Relaxed structures from a DFT study of these cases:
- SiH3Cl adsorbed on methylated amorphous SiO2 (a model of SiOCH), with 2.8 Si-CH3 and 1.4 OH per nm²
- the reaction O-H* + SiH3Cl → O-SiH3* + HCl on methylated amorphous SiO2 (a model of SiOCH), with 2.8 Si-CH3 and 1.4 OH per nm²
- the reaction O-H* + SiH3Cl → O-SiH2Cl* + H2 on methylated amorphous SiO2 (a model of SiOCH), with 2.8 Si-CH3 and 1.4 OH per nm²

They can include metastable forms and reference structures, such as a clean host or a free molecule. Learned potentials proposed many of the starting structures, and made any amorphous part.

A slab (C4ClH23O56Si30), relaxed in r2SCAN+rVV10 with the first 34 atoms held:
114
Lattice="12.0481 0 0 -0.1842 12.0409 0 0 0 30" pbc="T T F"
H 6.495 8.504 6
H 1.397 2.37 6.221
H 5.891 4.253 6.189
H 11.44 11.547 6.236
O 0.269 11.59 6.618
O 0.771 2.226 6.933
O 8.161 3.645 7.092
H 10.634 4.226 7.212
Si 6.606 3.958 7.436
Si 6.571 8.685 7.449
Si 0.771 0.764 7.654
O 7.192 10.182 7.744
H 2.94 4.14 7.884
Si 9.444 3.98 8.027
O 5.941 2.668 8.148
O 7.549 7.546 8.092
O 5.076 8.57 8.086
O 2.237 0.405 8.21
O 6.488 5.182 8.481
O 9.145 0.083 8.704
O 11.695 0.874 8.784
O 9.067 5.368 8.81
O 3.884 10.753 8.875
O 9.703 2.679 8.951
Si 7.654 6.183 8.968
Si 7.948 10.878 9
Si 3.326 0.06 9.346
Si 10.2 1.178 9.301
Si 4.285 9.267 9.312
O 8.806 9.659 9.647
O 2.968 8.441 9.835
O 6.863 11.426 10.101
O 5.329 9.28 10.562
O 2.308 11.819 10.685
Si 3.013 4.299 9.331
O 3.006 5.893 9.474
O 4.473 1.164 9.664
Si 5.367 2.516 9.67
O 4.381 3.745 9.99
O 1.798 3.598 10.149
O 7.303 6.468 10.514
Si 2.846 7.025 10.585
O 6.538 2.634 10.808
O 10.327 1.088 10.904
Si 9.201 9.484 11.214
O 1.406 6.793 11.301
O 10.678 10.033 11.484
O 11.729 3.257 11.553
O 4.133 7.035 11.587
Si 1.299 3.315 11.665
O 9.016 7.97 11.721
Si 7.092 11.469 11.714
Si 10.469 2.325 11.938
O 9.044 3.152 11.882
Si 4.965 8.406 11.92
Si 7.577 2.415 12.038
Si 7.669 7.095 11.951
Si 2.008 0.292 12.13
O 7.931 0.85 12.057
O 8.178 10.356 12.097
O 1.973 1.928 12.21
O 0.318 11.834 12.336
O 6.406 7.971 12.518
O 1.698 4.571 12.645
O 5.864 11.268 12.744
Si 1.161 6.118 12.764
Si 11.438 10.605 12.788
O 3.968 9.256 12.863
O 7.99 5.962 13.03
O 0.285 9.353 13.276
O 2.742 11.625 13.262
O 10.771 1.803 13.423
O 11.705 6.109 13.377
O 7.059 2.76 13.536
H 9.222 3.899 13.745
O 1.933 7.167 13.752
O 10.426 11.239 13.903
Si 3.354 10.284 13.962
Si 1.136 8.48 14.348
Si 5.967 11.248 14.411
Si 10.312 0.697 14.518
O 9.162 4.287 14.628
Si 8.493 5.779 14.571
H 3.779 2.156 14.655
H 7.059 9.119 14.724
H 8.281 10.382 14.713
O 8.761 1.011 14.814
O 6.214 0.731 14.929
Si 7.37 1.867 14.906
H 1.429 2.778 14.944
Si 11.287 6.492 14.946
O 9.698 6.824 14.935
O 2.262 9.502 14.882
O 4.536 10.708 14.948
C 7.279 10.136 15.052
H 6.22 5.485 15.43
O 0.051 7.866 15.377
Si 2.675 2.357 15.612
C 7.097 6.06 15.73
H 6.825 7.117 15.717
H 11.408 4.193 15.832
O 11.087 0.898 15.916
H 11.998 0.605 16.03
C 11.787 5.171 16.123
H 7.258 10.156 16.144
H 0.829 5.128 16.185
Cl 2.267 0.55 16.539
C 7.232 2.775 16.492
H 6.334 3.391 16.527
H 3.055 3.322 16.666
H 8.099 3.394 16.702
H 7.353 5.798 16.757
H 11.416 5.402 17.124
H 7.143 2.02 17.278

A slab (C4ClH23O56Si30), relaxed in r2SCAN+rVV10 with the first 34 atoms held:
114
Lattice="12.0481 0 0 -0.1842 12.0409 0 0 0 30" pbc="T T F"
H 6.495 8.504 6
H 1.397 2.37 6.221
H 5.891 4.253 6.189
H 11.44 11.547 6.236
O 0.269 11.59 6.618
O 0.771 2.226 6.933
O 8.161 3.645 7.092
H 10.634 4.226 7.212
Si 6.606 3.958 7.436
Si 6.571 8.685 7.449
Si 0.771 0.764 7.654
O 7.192 10.182 7.744
H 2.94 4.14 7.884
Si 9.444 3.98 8.027
O 5.941 2.668 8.148
O 7.549 7.546 8.092
O 5.076 8.57 8.086
O 2.237 0.405 8.21
O 6.488 5.182 8.481
O 9.145 0.083 8.704
O 11.695 0.874 8.784
O 9.067 5.368 8.81
O 3.884 10.753 8.875
O 9.703 2.679 8.951
Si 7.654 6.183 8.968
Si 7.948 10.878 9
Si 3.326 0.06 9.346
Si 10.2 1.178 9.301
Si 4.285 9.267 9.312
O 8.806 9.659 9.647
O 2.968 8.441 9.835
O 6.863 11.426 10.101
O 5.329 9.28 10.562
O 2.308 11.819 10.685
Si 3.014 4.3 9.331
O 3.011 5.894 9.473
O 4.473 1.164 9.663
Si 5.367 2.515 9.67
O 4.38 3.744 9.991
O 1.797 3.604 10.149
O 7.303 6.469 10.514
Si 2.847 7.025 10.585
O 6.538 2.633 10.808
O 10.326 1.087 10.904
Si 9.2 9.484 11.214
O 1.407 6.789 11.298
O 10.677 10.035 11.484
O 11.728 3.257 11.551
O 4.133 7.035 11.588
Si 1.299 3.317 11.665
O 9.016 7.971 11.721
Si 7.091 11.47 11.715
Si 10.469 2.325 11.937
O 9.044 3.152 11.881
Si 4.965 8.406 11.921
Si 7.577 2.416 12.038
Si 7.669 7.095 11.95
Si 2.007 0.294 12.129
O 7.931 0.851 12.058
O 8.176 10.356 12.099
O 1.974 1.93 12.206
O 0.316 11.838 12.333
O 6.406 7.97 12.518
O 1.694 4.572 12.648
O 5.863 11.27 12.744
Si 1.158 6.119 12.763
Si 11.438 10.608 12.787
O 3.969 9.257 12.864
O 7.991 5.959 13.027
O 0.287 9.357 13.273
O 2.737 11.626 13.263
O 10.771 1.804 13.423
O 11.701 6.112 13.373
O 7.06 2.762 13.536
H 9.224 3.896 13.747
O 1.93 7.167 13.753
O 10.426 11.241 13.904
Si 3.352 10.285 13.962
Si 1.134 8.482 14.346
Si 5.966 11.248 14.411
Si 10.312 0.698 14.519
O 9.165 4.288 14.628
Si 8.491 5.778 14.569
H 3.76 2.17 14.683
H 7.078 9.123 14.683
H 8.283 10.4 14.746
O 8.762 1.013 14.817
O 6.215 0.731 14.929
Si 7.37 1.868 14.906
H 1.382 2.707 14.91
Si 11.284 6.495 14.943
O 9.694 6.826 14.937
O 2.262 9.502 14.882
O 4.534 10.71 14.948
C 7.275 10.131 15.05
H 6.226 5.451 15.428
O 0.048 7.869 15.375
Si 2.629 2.349 15.612
C 7.087 6.054 15.718
H 6.79 7.104 15.676
H 11.415 4.194 15.822
O 11.091 0.897 15.915
H 11.993 0.584 16.036
C 11.792 5.173 16.115
H 7.226 10.116 16.141
H 0.835 5.135 16.173
C 7.229 2.773 16.493
H 6.312 3.36 16.541
Cl 2.271 0.549 16.57
H 2.95 3.353 16.65
H 8.079 3.419 16.69
H 7.344 5.823 16.752
H 11.424 5.399 17.118
H 7.176 2.016 17.279

A slab (C4ClH23O56Si30), relaxed in r2SCAN+rVV10 with the first 34 atoms held:
114
Lattice="12.0481 0 0 -0.1842 12.0409 0 0 0 30" pbc="T T F"
H 6.495 8.504 6
H 1.397 2.37 6.221
H 5.891 4.253 6.189
H 11.44 11.547 6.236
O 0.269 11.59 6.618
O 0.771 2.226 6.933
O 8.161 3.645 7.092
H 10.634 4.226 7.212
Si 6.606 3.958 7.436
Si 6.571 8.685 7.449
Si 0.771 0.764 7.654
O 7.192 10.182 7.744
H 2.94 4.14 7.884
Si 9.444 3.98 8.027
O 5.941 2.668 8.148
O 7.549 7.546 8.092
O 5.076 8.57 8.086
O 2.237 0.405 8.21
O 6.488 5.182 8.481
O 9.145 0.083 8.704
O 11.695 0.874 8.784
O 9.067 5.368 8.81
O 3.884 10.753 8.875
O 9.703 2.679 8.951
Si 7.654 6.183 8.968
Si 7.948 10.878 9
Si 3.326 0.06 9.346
Si 10.2 1.178 9.301
Si 4.285 9.267 9.312
O 8.806 9.659 9.647
O 2.968 8.441 9.835
O 6.863 11.426 10.101
O 5.329 9.28 10.562
O 2.308 11.819 10.685
Si 3.016 4.303 9.329
O 3.025 5.898 9.47
O 4.474 1.162 9.663
Si 5.367 2.514 9.67
O 4.378 3.74 9.992
O 1.791 3.615 10.142
O 7.303 6.466 10.516
Si 2.852 7.024 10.585
O 6.536 2.629 10.81
O 10.331 1.092 10.903
Si 9.199 9.479 11.213
O 1.416 6.779 11.3
O 11.722 3.275 11.546
O 10.679 10.024 11.477
O 4.134 7.041 11.592
Si 1.293 3.325 11.657
O 9.014 7.968 11.72
Si 7.095 11.472 11.714
Si 10.469 2.336 11.931
O 9.043 3.158 11.874
Si 4.966 8.41 11.922
Si 7.58 2.416 12.037
Si 7.667 7.094 11.954
Si 1.999 0.297 12.125
O 7.939 0.851 12.058
O 8.18 10.357 12.097
O 1.952 1.929 12.187
O 0.314 11.825 12.331
O 6.407 7.976 12.519
O 1.708 4.565 12.649
O 5.867 11.276 12.745
Si 1.181 6.115 12.771
Si 11.437 10.594 12.78
O 3.973 9.27 12.864
O 7.987 5.968 13.04
O 0.281 9.345 13.279
O 2.733 11.646 13.272
O 10.774 1.808 13.414
O 11.727 6.106 13.384
O 7.072 2.761 13.537
H 9.22 3.916 13.743
O 1.952 7.181 13.742
O 10.421 11.229 13.894
H 4.054 2.503 13.992
Si 3.353 10.298 13.956
Si 1.144 8.478 14.347
Si 5.97 11.254 14.411
Si 10.327 0.693 14.5
O 9.159 4.294 14.63
Si 8.502 5.793 14.579
H 7.047 9.112 14.704
H 8.273 10.372 14.722
O 8.788 1.027 14.833
O 6.244 0.732 14.935
Si 7.39 1.878 14.912
O 9.718 6.834 14.925
O 2.258 9.521 14.878
O 4.527 10.74 14.947
H 1.845 2.454 15.046
Si 11.304 6.484 14.952
C 7.267 10.123 15.049
Si 3.295 2.666 15.245
O 0.074 7.857 15.386
H 6.234 5.539 15.475
H 11.407 4.18 15.804
C 7.13 6.091 15.758
H 6.882 7.154 15.759
O 11.181 0.874 15.862
Cl 3.567 4.617 15.878
H 11.862 0.232 16.067
C 11.784 5.151 16.119
H 7.237 10.129 16.142
H 0.824 5.103 16.198
H 3.806 1.777 16.308
C 7.239 2.795 16.49
H 6.37 3.453 16.495
H 8.127 3.378 16.718
H 7.401 5.816 16.778
H 11.394 5.364 17.118
H 7.094 2.051 17.277

A slab (C4ClH23O56Si30), relaxed in r2SCAN+rVV10 with the first 34 atoms held:
114
Lattice="12.0481 0 0 -0.1842 12.0409 0 0 0 30" pbc="T T F"
H 6.495 8.504 6
H 1.397 2.37 6.221
H 5.891 4.253 6.189
H 11.44 11.547 6.236
O 0.269 11.59 6.618
O 0.771 2.226 6.933
O 8.161 3.645 7.092
H 10.634 4.226 7.212
Si 6.606 3.958 7.436
Si 6.571 8.685 7.449
Si 0.771 0.764 7.654
O 7.192 10.182 7.744
H 2.94 4.14 7.884
Si 9.444 3.98 8.027
O 5.941 2.668 8.148
O 7.549 7.546 8.092
O 5.076 8.57 8.086
O 2.237 0.405 8.21
O 6.488 5.182 8.481
O 9.145 0.083 8.704
O 11.695 0.874 8.784
O 9.067 5.368 8.81
O 3.884 10.753 8.875
O 9.703 2.679 8.951
Si 7.654 6.183 8.968
Si 7.948 10.878 9
Si 3.326 0.06 9.346
Si 10.2 1.178 9.301
Si 4.285 9.267 9.312
O 8.806 9.659 9.647
O 2.968 8.441 9.835
O 6.863 11.426 10.101
O 5.329 9.28 10.562
O 2.308 11.819 10.685
Si 3.016 4.304 9.329
O 3.025 5.898 9.47
O 4.474 1.162 9.663
Si 5.367 2.514 9.671
O 4.379 3.741 9.992
O 1.792 3.615 10.141
O 7.302 6.466 10.515
Si 2.851 7.025 10.585
O 6.536 2.627 10.811
O 10.33 1.091 10.903
Si 9.196 9.48 11.214
O 1.413 6.78 11.298
O 11.721 3.275 11.541
O 10.674 10.028 11.481
O 4.132 7.041 11.593
Si 1.291 3.326 11.656
O 9.013 7.968 11.72
Si 7.093 11.472 11.715
Si 10.469 2.336 11.929
O 9.042 3.157 11.875
Si 4.966 8.409 11.922
Si 7.579 2.415 12.039
Si 7.667 7.092 11.953
Si 1.997 0.298 12.124
O 7.94 0.85 12.059
O 8.174 10.354 12.099
O 1.951 1.93 12.186
O 0.313 11.827 12.33
O 6.406 7.973 12.518
O 1.703 4.566 12.648
O 5.864 11.281 12.746
Si 1.176 6.117 12.769
Si 11.434 10.599 12.783
O 3.973 9.271 12.863
O 7.988 5.964 13.035
O 0.277 9.35 13.282
O 2.728 11.647 13.273
O 10.776 1.811 13.413
O 11.721 6.109 13.38
O 7.069 2.759 13.539
H 9.223 3.913 13.744
O 1.946 7.182 13.742
O 10.421 11.241 13.896
H 4.044 2.436 14.01
Si 3.351 10.297 13.956
Si 1.139 8.48 14.348
Si 5.968 11.254 14.412
Si 10.324 0.702 14.505
O 9.159 4.292 14.63
Si 8.499 5.79 14.577
H 7.075 9.119 14.655
O 8.787 1.03 14.839
H 8.275 10.398 14.764
O 6.244 0.731 14.94
Si 7.387 1.88 14.916
O 9.712 6.832 14.926
O 2.256 9.521 14.877
O 4.523 10.741 14.947
H 1.824 2.415 15.038
Si 11.299 6.484 14.95
C 7.263 10.12 15.046
Si 3.276 2.608 15.256
O 0.068 7.857 15.385
H 6.235 5.504 15.462
C 7.116 6.082 15.743
H 6.843 7.14 15.718
H 11.425 4.172 15.78
O 11.148 0.885 15.885
Cl 3.562 4.552 15.897
H 12.007 0.472 15.973
C 11.782 5.147 16.112
H 7.198 10.082 16.137
H 0.821 5.116 16.208
H 3.756 1.706 16.322
C 7.234 2.794 16.495
H 6.341 3.421 16.516
H 8.104 3.407 16.71
H 7.383 5.835 16.771
H 11.371 5.342 17.106
H 7.128 2.045 17.283

A slab (C4ClH23O56Si30), relaxed in r2SCAN+rVV10 with the first 34 atoms held:
114
Lattice="12.0481 0 0 -0.1842 12.0409 0 0 0 30" pbc="T T F"
H 6.495 8.504 6
H 1.397 2.37 6.221
H 5.891 4.253 6.189
H 11.44 11.547 6.236
O 0.269 11.59 6.618
O 0.771 2.226 6.933
O 8.161 3.645 7.092
H 10.634 4.226 7.212
Si 6.606 3.958 7.436
Si 6.571 8.685 7.449
Si 0.771 0.764 7.654
O 7.192 10.182 7.744
H 2.94 4.14 7.884
Si 9.444 3.98 8.027
O 5.941 2.668 8.148
O 7.549 7.546 8.092
O 5.076 8.57 8.086
O 2.237 0.405 8.21
O 6.488 5.182 8.481
O 9.145 0.083 8.704
O 11.695 0.874 8.784
O 9.067 5.368 8.81
O 3.884 10.753 8.875
O 9.703 2.679 8.951
Si 7.654 6.183 8.968
Si 7.948 10.878 9
Si 3.326 0.06 9.346
Si 10.2 1.178 9.301
Si 4.285 9.267 9.312
O 8.806 9.659 9.647
O 2.968 8.441 9.835
O 6.863 11.426 10.101
O 5.329 9.28 10.562
O 2.308 11.819 10.685
Si 3.013 4.299 9.331
O 3.004 5.893 9.475
O 4.472 1.165 9.664
Si 5.367 2.516 9.67
O 4.381 3.745 9.99
O 1.799 3.596 10.149
O 7.302 6.468 10.514
Si 2.846 7.026 10.586
O 6.538 2.634 10.808
O 10.327 1.088 10.904
Si 9.201 9.483 11.214
O 1.407 6.793 11.304
O 10.677 10.031 11.485
O 11.728 3.258 11.552
O 4.133 7.035 11.587
Si 1.299 3.315 11.665
O 9.015 7.969 11.72
Si 7.092 11.469 11.715
Si 10.471 2.325 11.939
O 9.045 3.151 11.885
Si 4.965 8.406 11.92
Si 7.577 2.415 12.039
Si 7.669 7.095 11.95
Si 2.007 0.291 12.13
O 7.931 0.85 12.057
O 8.177 10.355 12.098
O 1.971 1.927 12.21
O 0.318 11.831 12.335
O 6.405 7.97 12.518
O 1.698 4.571 12.645
O 5.864 11.269 12.745
Si 1.162 6.117 12.766
Si 11.438 10.603 12.79
O 3.968 9.255 12.864
O 7.989 5.96 13.028
O 0.284 9.35 13.278
O 2.741 11.624 13.262
O 10.775 1.803 13.423
O 11.706 6.107 13.38
O 7.058 2.761 13.536
H 9.219 3.899 13.742
O 1.934 7.165 13.757
O 10.426 11.239 13.904
Si 3.353 10.283 13.962
Si 1.135 8.478 14.35
Si 5.967 11.247 14.412
Si 10.313 0.697 14.518
O 9.164 4.288 14.625
Si 8.493 5.779 14.569
H 3.775 2.179 14.665
H 7.074 9.121 14.698
H 8.283 10.396 14.738
O 8.762 1.013 14.813
O 6.215 0.73 14.93
Si 7.37 1.867 14.907
H 1.403 2.741 14.906
Si 11.286 6.492 14.948
O 9.697 6.827 14.932
O 2.262 9.501 14.882
O 4.536 10.707 14.949
C 7.277 10.133 15.052
H 6.233 5.453 15.445
O 0.052 7.864 15.38
Si 2.649 2.364 15.599
C 7.095 6.059 15.725
H 6.796 7.108 15.681
H 11.399 4.193 15.831
O 11.088 0.896 15.917
H 11.999 0.604 16.031
C 11.777 5.17 16.127
H 7.236 10.13 16.144
H 0.818 5.128 16.203
Cl 2.268 0.559 16.543
C 7.234 2.772 16.494
H 6.323 3.369 16.543
H 2.982 3.357 16.644
H 8.091 3.409 16.694
H 7.361 5.834 16.758
H 11.393 5.401 17.125
H 7.173 2.014 17.279

A slab (C4ClH23O56Si30), relaxed in r2SCAN+rVV10 with the first 34 atoms held:
114
Lattice="12.0481 0 0 -0.1842 12.0409 0 0 0 30" pbc="T T F"
H 6.495 8.504 6
H 1.397 2.37 6.221
H 5.891 4.253 6.189
H 11.44 11.547 6.236
O 0.269 11.59 6.618
O 0.771 2.226 6.933
O 8.161 3.645 7.092
H 10.634 4.226 7.212
Si 6.606 3.958 7.436
Si 6.571 8.685 7.449
Si 0.771 0.764 7.654
O 7.192 10.182 7.744
H 2.94 4.14 7.884
Si 9.444 3.98 8.027
O 5.941 2.668 8.148
O 7.549 7.546 8.092
O 5.076 8.57 8.086
O 2.237 0.405 8.21
O 6.488 5.182 8.481
O 9.145 0.083 8.704
O 11.695 0.874 8.784
O 9.067 5.368 8.81
O 3.884 10.753 8.875
O 9.703 2.679 8.951
Si 7.654 6.183 8.968
Si 7.948 10.878 9
Si 3.326 0.06 9.346
Si 10.2 1.178 9.301
Si 4.285 9.267 9.312
O 8.806 9.659 9.647
O 2.968 8.441 9.835
O 6.863 11.426 10.101
O 5.329 9.28 10.562
O 2.308 11.819 10.685
Si 3.016 4.301 9.33
O 3.024 5.896 9.465
O 4.474 1.162 9.662
Si 5.366 2.513 9.669
O 4.381 3.741 9.992
O 1.796 3.612 10.148
O 7.306 6.464 10.516
Si 2.852 7.023 10.579
O 6.537 2.623 10.807
O 10.323 1.088 10.904
Si 9.204 9.481 11.212
O 1.408 6.788 11.282
O 11.724 3.26 11.543
O 10.683 10.028 11.473
O 4.134 7.035 11.586
Si 1.296 3.321 11.663
O 9.019 7.968 11.72
Si 7.093 11.466 11.714
Si 10.465 2.332 11.93
O 9.038 3.154 11.873
Si 4.969 8.404 11.919
Si 7.576 2.412 12.037
Si 7.674 7.091 11.952
Si 2.003 0.298 12.129
O 7.932 0.846 12.07
O 8.177 10.351 12.095
O 1.97 1.932 12.198
O 0.313 11.837 12.336
O 6.409 7.966 12.517
O 1.68 4.576 12.646
Si 1.152 6.126 12.747
O 5.862 11.264 12.741
Si 11.43 10.608 12.781
O 3.976 9.256 12.865
O 8.001 5.961 13.034
O 11.689 6.137 13.341
O 0.269 9.361 13.29
O 2.736 11.628 13.265
O 10.758 1.819 13.422
O 7.064 2.765 13.535
H 9.207 3.887 13.748
O 1.924 7.176 13.735
O 10.383 11.241 13.863
Si 3.351 10.282 13.956
Si 1.129 8.481 14.348
Si 5.963 11.247 14.407
Si 10.312 0.689 14.495
O 9.154 4.273 14.633
Si 8.494 5.771 14.577
H 7.066 9.117 14.692
H 8.275 10.391 14.736
O 6.226 0.729 14.92
O 8.779 1.043 14.856
Si 7.368 1.877 14.909
Si 11.298 6.481 14.926
O 2.264 9.498 14.877
O 4.525 10.725 14.948
H 1.777 2.021 14.954
O 9.707 6.802 14.955
C 7.268 10.128 15.049
H 6.223 5.466 15.438
O 0.055 7.851 15.379
H 11.466 4.153 15.673
C 7.091 6.059 15.726
H 6.806 7.112 15.685
O 11.253 0.724 15.809
H 0.89 5.066 16.041
C 11.847 5.111 16.022
H 7.226 10.123 16.141
Si 2.329 1.423 16.186
H 1.956 12.004 16.228
H 3.753 1.785 16.347
H 11.209 1.46 16.425
C 7.195 2.782 16.494
H 6.269 3.356 16.527
H 8.03 3.442 16.707
H 7.347 5.828 16.76
H 11.512 5.265 17.05
H 7.134 2.026 17.281
Cl 1.313 2.254 17.791

A slab (C4H20O56Si29), relaxed in r2SCAN+rVV10 with the first 34 atoms held:
109
Lattice="12.0481 0 0 -0.1842 12.0409 0 0 0 30" pbc="T T F"
H 6.495 8.504 6
H 1.397 2.37 6.221
H 5.891 4.253 6.189
H 11.44 11.547 6.236
O 0.269 11.59 6.618
O 0.771 2.226 6.933
O 8.161 3.645 7.092
H 10.634 4.226 7.212
Si 6.606 3.958 7.436
Si 6.571 8.685 7.449
Si 0.771 0.764 7.654
O 7.192 10.182 7.744
H 2.94 4.14 7.884
Si 9.444 3.98 8.027
O 5.941 2.668 8.148
O 7.549 7.546 8.092
O 5.076 8.57 8.086
O 2.237 0.405 8.21
O 6.488 5.182 8.481
O 9.145 0.083 8.704
O 11.695 0.874 8.784
O 9.067 5.368 8.81
O 3.884 10.753 8.875
O 9.703 2.679 8.951
Si 7.654 6.183 8.968
Si 7.948 10.878 9
Si 3.326 0.06 9.346
Si 10.2 1.178 9.301
Si 4.285 9.267 9.312
O 8.806 9.659 9.647
O 2.968 8.441 9.835
O 6.863 11.426 10.101
O 5.329 9.28 10.562
O 2.308 11.819 10.685
Si 3.013 4.297 9.332
O 3.008 5.892 9.471
O 4.473 1.164 9.663
Si 5.367 2.515 9.67
O 4.382 3.745 9.99
O 1.801 3.595 10.151
O 7.306 6.465 10.516
Si 2.849 7.024 10.582
O 6.538 2.629 10.809
O 10.325 1.085 10.903
Si 9.202 9.482 11.212
O 1.408 6.795 11.295
O 10.681 10.03 11.475
O 11.729 3.255 11.55
O 4.136 7.032 11.583
Si 1.3 3.315 11.668
O 9.018 7.969 11.72
Si 7.092 11.467 11.715
Si 10.468 2.326 11.933
O 9.044 3.152 11.875
Si 4.968 8.402 11.918
Si 7.578 2.414 12.038
Si 7.673 7.093 11.952
Si 2.008 0.295 12.131
O 7.931 0.848 12.063
O 8.18 10.356 12.097
O 1.97 1.928 12.216
O 0.318 11.833 12.335
O 6.409 7.968 12.517
O 1.69 4.574 12.643
O 5.863 11.263 12.743
Si 1.16 6.12 12.757
Si 11.439 10.601 12.779
O 3.972 9.249 12.866
O 7.999 5.963 13.034
O 0.282 9.351 13.277
O 2.735 11.619 13.264
O 10.762 1.801 13.419
O 11.701 6.123 13.361
O 7.069 2.762 13.538
H 9.217 3.893 13.742
O 1.935 7.17 13.745
O 10.421 11.232 13.893
Si 3.354 10.28 13.957
Si 1.135 8.476 14.346
Si 5.963 11.249 14.41
Si 10.307 0.689 14.506
O 9.167 4.281 14.626
Si 8.5 5.773 14.575
H 7.049 9.116 14.721
H 8.273 10.378 14.715
O 8.766 1.011 14.831
O 6.217 0.732 14.925
Si 7.371 1.868 14.909
Si 11.298 6.482 14.94
O 9.708 6.812 14.949
O 2.258 9.505 14.881
O 4.529 10.712 14.949
C 7.27 10.132 15.052
H 6.226 5.477 15.433
O 0.056 7.859 15.379
C 7.101 6.055 15.731
H 6.827 7.112 15.711
H 11.439 4.168 15.768
O 11.119 0.872 15.893
H 11.977 0.458 15.985
H 0.87 5.09 16.109
C 11.826 5.138 16.077
H 7.248 10.15 16.144
C 7.236 2.773 16.497
H 6.331 3.379 16.539
H 8.099 3.399 16.7
H 7.357 5.799 16.759
H 11.479 5.34 17.093
H 7.16 2.016 17.281

A slab (C4H20O56Si29), relaxed in r2SCAN+rVV10 with the first 34 atoms held:
109
Lattice="12.0481 0 0 -0.1842 12.0409 0 0 0 30" pbc="T T F"
H 6.495 8.504 6
H 1.397 2.37 6.221
H 5.891 4.253 6.189
H 11.44 11.547 6.236
O 0.269 11.59 6.618
O 0.771 2.226 6.933
O 8.161 3.645 7.092
H 10.634 4.226 7.212
Si 6.606 3.958 7.436
Si 6.571 8.685 7.449
Si 0.771 0.764 7.654
O 7.192 10.182 7.744
H 2.94 4.14 7.884
Si 9.444 3.98 8.027
O 5.941 2.668 8.148
O 7.549 7.546 8.092
O 5.076 8.57 8.086
O 2.237 0.405 8.21
O 6.488 5.182 8.481
O 9.145 0.083 8.704
O 11.695 0.874 8.784
O 9.067 5.368 8.81
O 3.884 10.753 8.875
O 9.703 2.679 8.951
Si 7.654 6.183 8.968
Si 7.948 10.878 9
Si 3.326 0.06 9.346
Si 10.2 1.178 9.301
Si 4.285 9.267 9.312
O 8.806 9.659 9.647
O 2.968 8.441 9.835
O 6.863 11.426 10.101
O 5.329 9.28 10.562
O 2.308 11.819 10.685
Si 3.013 4.297 9.331
O 3.008 5.892 9.469
O 4.473 1.164 9.663
Si 5.366 2.516 9.669
O 4.381 3.745 9.99
O 1.8 3.595 10.151
O 7.308 6.465 10.516
Si 2.849 7.023 10.581
O 6.538 2.632 10.806
O 10.324 1.085 10.904
Si 9.202 9.484 11.213
O 1.408 6.793 11.293
O 10.68 10.034 11.481
O 11.729 3.253 11.55
O 4.138 7.03 11.58
Si 1.3 3.313 11.668
O 9.02 7.971 11.72
Si 7.091 11.468 11.715
Si 10.467 2.326 11.933
O 9.042 3.152 11.875
Si 4.97 8.4 11.917
Si 7.576 2.416 12.036
Si 7.676 7.093 11.952
Si 2.01 0.293 12.133
O 7.928 0.85 12.061
O 8.179 10.357 12.098
O 1.972 1.927 12.216
O 0.32 11.832 12.341
O 6.41 7.966 12.517
O 1.689 4.573 12.644
O 5.862 11.263 12.743
Si 1.159 6.12 12.755
Si 11.438 10.603 12.786
O 3.973 9.245 12.866
O 8.007 5.964 13.033
O 0.277 9.35 13.285
O 2.74 11.615 13.262
O 10.76 1.802 13.42
O 11.7 6.124 13.359
O 7.062 2.766 13.533
H 9.211 3.889 13.739
O 1.934 7.168 13.744
O 10.421 11.236 13.901
Si 3.356 10.276 13.957
Si 1.135 8.474 14.348
Si 5.962 11.251 14.41
Si 10.297 0.694 14.507
O 9.168 4.276 14.623
Si 8.501 5.77 14.575
H 7.064 9.126 14.719
H 8.279 10.396 14.725
O 8.754 1.014 14.822
O 6.206 0.736 14.92
Si 7.361 1.872 14.905
Si 11.301 6.475 14.94
O 2.261 9.501 14.88
O 4.532 10.706 14.949
O 9.711 6.803 14.959
C 7.275 10.142 15.055
H 6.233 5.446 15.432
O 0.06 7.851 15.383
C 7.094 6.05 15.721
H 6.796 7.1 15.673
H 11.431 4.16 15.766
O 11.091 0.888 15.903
H 11.953 0.483 16.007
H 0.882 5.061 16.066
C 11.84 5.124 16.064
H 7.248 10.156 16.147
C 7.226 2.775 16.494
H 6.303 3.352 16.551
H 8.073 3.426 16.686
H 7.348 5.825 16.756
H 11.524 5.33 17.089
H 7.187 2.014 17.278
